Relaxed crystal structures

BN (F-43m), relaxed in PBEsol:
{"group": "F-43m", "cell": {"a": 3.606}, "sites": [["B", "4a", 0, 0, 0], ["N", "4c", 0.25, 0.25, 0.25]]}

BN (Pmc21), relaxed in r2SCAN:
{"group": "Pmc2_1", "cell": {"a": 2.521, "b": 26.314, "c": 7.336}, "sites": [["B", "2a", 0, 0.0005, 0.9352], ["N", "2b", 0.5, 0.0004, 0.0601], ["B", "2b", 0.5, 0.0486, 0.1843], ["B", "2b", 0.5, 0.0483, 0.6856], ["N", "2a", 0, 0.0482, 0.3097], ["N", "2a", 0, 0.0487, 0.8102], ["B", "2a", 0, 0.0977, 0.9341], ["B", "2a", 0, 0.0954, 0.4375], ["N", "2b", 0.5, 0.0973, 0.0589], ["N", "2b", 0.5, 0.096, 0.5616], ["B", "2b", 0.5, 0.1452, 0.184], ["B", "2b", 0.5, 0.1471, 0.6888], ["N", "2a", 0, 0.1451, 0.3054], ["N", "2a", 0, 0.1468, 0.8115], ["B", "2a", 0, 0.1968, 0.9349], ["N", "2b", 0.5, 0.1944, 0.0637], ["B", "2a", 0, 0.1831, 0.4585], ["N", "2b", 0.5, 0.1909, 0.548], ["N", "2a", 0, 0.2471, 0.8382], ["B", "2b", 0.5, 0.2719, 0.8018], ["N", "2b", 0.5, 0.3256, 0.753], ["B", "2a", 0, 0.3525, 0.7458], ["N", "2a", 0, 0.4076, 0.7389], ["B", "2b", 0.5, 0.4347, 0.7418], ["N", "2b", 0.5, 0.4897, 0.75], ["B", "2b", 0.5, 0.2424, 0.1739], ["N", "2a", 0, 0.2651, 0.2268], ["B", "2a", 0, 0.3193, 0.2703], ["N", "2b", 0.5, 0.3461, 0.2806], ["B", "2b", 0.5, 0.4012, 0.276], ["N", "2a", 0, 0.4283, 0.2702], ["B", "2a", 0, 0.4832, 0.2567]]}
